Relaxed structures from a DFT study of WCl5 adsorbed on Si0.5Ge0.5(100)-(2×1), with one H on each dimer atom

They can include metastable forms and reference structures, such as a clean host or a free molecule. Learned potentials proposed many of the starting structures, and made any amorphous part.

A slab (Cl5Ge28H24Si28W, net moment 1 μB), relaxed in r2SCAN+rVV10 with the first 32 atoms held:
86
Lattice="11.0667 0 0 0 11.0667 0 0 0 32" pbc="T T F"
H 3.598 0.842 5.015
H 9.121 0.841 5.006
H 4.704 1.916 5.021
H 10.257 1.954 5.036
H 0.807 3.582 5.037
H 6.372 3.599 5.017
H 1.93 4.685 5.029
H 7.483 4.721 5.046
H 9.133 6.326 5.044
H 3.584 6.371 5
H 4.724 7.489 5.036
H 10.237 7.505 5.044
H 0.831 9.102 5.049
H 6.342 9.119 5.042
H 1.928 10.234 5.017
H 7.467 10.225 5.018
Ge 2.767 0 5.959
Ge 8.3 0 5.959
Si 0 2.767 5.959
Ge 5.533 2.767 5.959
Ge 2.767 5.533 5.959
Si 8.3 5.533 5.959
Si 0 8.3 5.959
Si 5.533 8.3 5.959
Si 1.383 1.383 7.343
Ge 6.917 1.383 7.343
Si 4.15 4.15 7.343
Ge 9.683 4.15 7.343
Si 1.383 6.917 7.343
Si 6.917 6.917 7.343
Ge 4.15 9.683 7.343
Ge 9.683 9.683 7.343
Si 2.725 2.807 8.678
Si 0.051 5.513 8.704
Ge 5.532 5.532 8.721
Ge 2.754 8.276 8.738
Si 8.26 8.302 8.69
Si 5.551 11.047 8.716
Ge 11.064 0.048 8.759
Ge 8.329 2.743 8.784
Ge 4.119 1.385 9.989
Ge 9.667 6.899 9.99
Si 1.391 9.695 10.048
Si 1.369 4.129 10.14
Si 6.934 4.165 10.062
Si 9.715 1.405 10.223
Ge 4.156 6.914 10.218
Ge 6.908 9.666 10.171
Si 2.77 11.043 11.346
Ge 5.537 2.778 11.374
Si 8.284 5.54 11.36
Ge 11.058 8.322 11.366
Si 0.024 2.777 11.58
Ge 2.715 5.504 11.627
Si 5.535 8.295 11.63
Ge 8.351 11.063 11.629
Si 1.422 1.264 12.795
Si 6.989 6.839 12.833
Si 4.079 9.754 12.828
Ge 6.854 1.446 12.932
Ge 9.634 4.25 12.873
Si 9.786 9.615 12.905
Ge 4.246 4.125 12.96
Ge 1.279 6.993 12.952
Ge 3.311 2.126 13.984
Si 5.04 0.413 14.087
Si 6.09 5.093 14.142
Ge 8.781 7.805 14.107
Ge 2.272 8.876 14.143
Si 0.512 10.581 14.088
Ge 7.785 3.327 14.182
Si 10.503 6.08 14.152
H 5.314 0.058 15.508
H 2.834 2.178 15.52
H 5.753 5.538 15.521
H 8.346 8.181 15.53
H 0.165 11.002 15.474
H 8.188 2.973 15.621
H 10.791 5.733 15.568
H 2.68 8.551 15.584
Cl 2.666 5.331 15.945
Cl 0.412 2.995 16.09
W 2.471 3.267 17.038
Cl 4.744 3.128 17.101
Cl 2.305 1.18 18.027
Cl 1.946 4.296 18.98

A slab (Cl5Ge28H24Si28W, net moment 1 μB), relaxed in r2SCAN+rVV10 with the first 32 atoms held:
86
Lattice="11.0667 0 0 0 11.0667 0 0 0 32" pbc="T T F"
H 3.598 0.842 5.015
H 9.121 0.841 5.006
H 4.704 1.916 5.021
H 10.257 1.954 5.036
H 0.807 3.582 5.037
H 6.372 3.599 5.017
H 1.93 4.685 5.029
H 7.483 4.721 5.046
H 9.133 6.326 5.044
H 3.584 6.371 5
H 4.724 7.489 5.036
H 10.237 7.505 5.044
H 0.831 9.102 5.049
H 6.342 9.119 5.042
H 1.928 10.234 5.017
H 7.467 10.225 5.018
Ge 2.767 0 5.959
Ge 8.3 0 5.959
Si 0 2.767 5.959
Ge 5.533 2.767 5.959
Ge 2.767 5.533 5.959
Si 8.3 5.533 5.959
Si 0 8.3 5.959
Si 5.533 8.3 5.959
Si 1.383 1.383 7.343
Ge 6.917 1.383 7.343
Si 4.15 4.15 7.343
Ge 9.683 4.15 7.343
Si 1.383 6.917 7.343
Si 6.917 6.917 7.343
Ge 4.15 9.683 7.343
Ge 9.683 9.683 7.343
Si 2.725 2.807 8.678
Si 0.051 5.513 8.705
Ge 5.532 5.532 8.721
Ge 2.754 8.276 8.737
Si 8.26 8.302 8.69
Si 5.55 11.047 8.716
Ge 11.064 0.048 8.759
Ge 8.329 2.742 8.784
Ge 4.119 1.385 9.989
Ge 9.667 6.899 9.99
Si 1.391 9.694 10.048
Si 1.369 4.129 10.14
Si 6.934 4.165 10.062
Si 9.715 1.405 10.223
Ge 4.156 6.914 10.218
Ge 6.908 9.667 10.171
Si 2.77 11.043 11.346
Ge 5.536 2.778 11.374
Si 8.284 5.539 11.36
Ge 11.058 8.321 11.366
Si 0.024 2.777 11.58
Ge 2.715 5.503 11.628
Si 5.535 8.295 11.63
Ge 8.351 11.064 11.629
Si 1.422 1.264 12.795
Si 6.989 6.839 12.832
Si 4.079 9.753 12.827
Ge 6.854 1.446 12.931
Ge 9.634 4.25 12.874
Si 9.787 9.616 12.905
Ge 4.246 4.125 12.962
Ge 1.28 6.993 12.952
Ge 3.311 2.126 13.984
Si 5.04 0.413 14.086
Si 6.091 5.093 14.142
Ge 8.781 7.805 14.106
Ge 2.272 8.876 14.143
Si 0.513 10.581 14.088
Ge 7.785 3.326 14.182
Si 10.503 6.08 14.152
H 5.313 0.059 15.507
H 2.835 2.177 15.521
H 5.756 5.538 15.521
H 8.346 8.18 15.53
H 0.167 11.001 15.474
H 8.187 2.972 15.621
H 10.791 5.734 15.568
H 2.68 8.552 15.584
Cl 2.671 5.327 15.945
Cl 0.414 2.991 16.089
W 2.473 3.262 17.039
Cl 4.745 3.125 17.105
Cl 2.309 1.173 18.024
Cl 1.934 4.289 18.978
